Relaxed surfaces of SiFe3 (P63/mmc)

Miller indices refer to the conventional cell with roughly a = 5.1 Å, c = 4.1 Å. A slab's termination, or an adsorbate's site, needn't be the most stable one. Unless it was free, the lattice is the bulk crystal's, which may come from another functional.

A (10-10) slab (12 Fe and 4 Si atoms, net moment 25.7 μB), relaxed in RPBE:
16
Lattice="4.179 0 0 0 5.0761 0 0 0 21.4667" pbc="T T F"
Si 3.134 0 7.163
Fe 3.134 2.538 7.246
Fe 1.045 1.249 7.773
Fe 1.045 3.827 7.773
Fe 3.134 1.264 9.311
Fe 3.134 3.812 9.311
Fe 1.045 2.538 9.927
Si 1.045 0 9.99
Fe 3.134 0 11.54
Si 3.134 2.538 11.476
Fe 1.045 1.274 12.156
Fe 1.045 3.802 12.156
Fe 3.134 1.289 13.694
Fe 3.134 3.787 13.694
Fe 1.045 0 14.221
Si 1.045 2.538 14.303

A (10-10) slab with C added as an adsorbate (1 C, 24 Fe and 8 Si atoms, net moment 50 μB), relaxed in RPBE with the first 16 atoms held:
33
Lattice="4.179 5.0761 0 -4.179 5.0761 0 0 0 21.4667" pbc="T T F"
Si -1.045 5.076 5.913
Si 3.134 5.076 5.913
Fe -1.045 2.538 5.996
Fe -1.045 7.614 5.996
Fe -3.134 3.827 6.523
Fe 1.045 3.827 6.523
Fe -3.134 6.325 6.523
Fe 1.045 6.325 6.523
Fe -1.045 3.812 8.061
Fe 3.134 3.812 8.061
Fe -1.045 6.34 8.061
Fe 3.134 6.34 8.061
Fe 1.045 2.538 8.677
Si -3.134 5.076 8.74
Si 1.045 5.076 8.74
Fe 1.045 7.614 8.677
Si -1.045 2.556 10.206
Si -1.045 7.596 10.206
Fe -1.045 5.076 10.26
Fe 3.134 5.076 10.306
Fe -3.125 3.815 10.919
Fe 1.036 3.815 10.919
Fe -3.125 6.337 10.919
Fe 1.036 6.337 10.919
Fe -1.045 1.471 12.448
Fe -1.045 8.682 12.448
Fe -1.045 3.879 12.463
Fe -1.045 6.273 12.463
Si 1.045 2.538 13.023
Si 1.045 7.614 13.023
Fe -3.299 5.076 13.098
Fe 1.21 5.076 13.098
C 3.134 5.076 13.51

A (10-10) slab with O added as an adsorbate (24 Fe, 1 O and 8 Si atoms, net moment 51.3 μB), relaxed in RPBE with the first 16 atoms held:
33
Lattice="4.179 5.0761 0 -4.179 5.0761 0 0 0 21.4667" pbc="T T F"
Si -1.045 5.076 5.913
Si 3.134 5.076 5.913
Fe -1.045 2.538 5.996
Fe -1.045 7.614 5.996
Fe -3.134 3.827 6.523
Fe 1.045 3.827 6.523
Fe -3.134 6.325 6.523
Fe 1.045 6.325 6.523
Fe -1.045 3.812 8.061
Fe 3.134 3.812 8.061
Fe -1.045 6.34 8.061
Fe 3.134 6.34 8.061
Fe 1.045 2.538 8.677
Si -3.134 5.076 8.74
Si 1.045 5.076 8.74
Fe 1.045 7.614 8.677
Si -1.045 2.548 10.22
Si -1.045 7.604 10.22
Fe -1.045 5.076 10.261
Fe 3.134 5.076 10.299
Fe -3.12 3.815 10.914
Fe 1.03 3.815 10.914
Fe -3.12 6.337 10.914
Fe 1.03 6.337 10.914
Fe -1.045 1.409 12.422
Fe -1.045 8.743 12.422
Fe -1.045 3.858 12.456
Fe -1.045 6.294 12.456
Si 1.045 2.538 13.018
Si 1.045 7.614 13.018
Fe -3.27 5.076 13.057
Fe 1.18 5.076 13.057
O 3.134 5.076 13.722

A (10-10) slab (24 Fe and 8 Si atoms, net moment 51.3 μB), relaxed in RPBE with the first 16 atoms held:
32
Lattice="4.179 5.0761 0 -4.179 5.0761 0 0 0 21.4667" pbc="T T F"
Si -1.045 5.076 5.913
Si 3.134 5.076 5.913
Fe -1.045 2.538 5.996
Fe -1.045 7.614 5.996
Fe -3.134 3.827 6.523
Fe 1.045 3.827 6.523
Fe -3.134 6.325 6.523
Fe 1.045 6.325 6.523
Fe -1.045 3.812 8.061
Fe 3.134 3.812 8.061
Fe -1.045 6.34 8.061
Fe 3.134 6.34 8.061
Fe 1.045 2.538 8.677
Si -3.134 5.076 8.74
Si 1.045 5.076 8.74
Fe 1.045 7.614 8.677
Si -1.045 2.537 10.228
Si -1.045 7.615 10.228
Fe -1.045 5.076 10.283
Fe 3.134 5.076 10.288
Fe 1.046 1.273 10.909
Fe 1.043 3.803 10.909
Fe 1.043 6.349 10.909
Fe 1.046 8.879 10.909
Fe -1.045 1.291 12.444
Fe -1.045 3.79 12.444
Fe -1.045 6.362 12.444
Fe -1.045 8.862 12.444
Fe -3.138 5.076 12.977
Fe 1.049 5.076 12.977
Si 1.045 2.538 13.06
Si 1.045 7.614 13.06
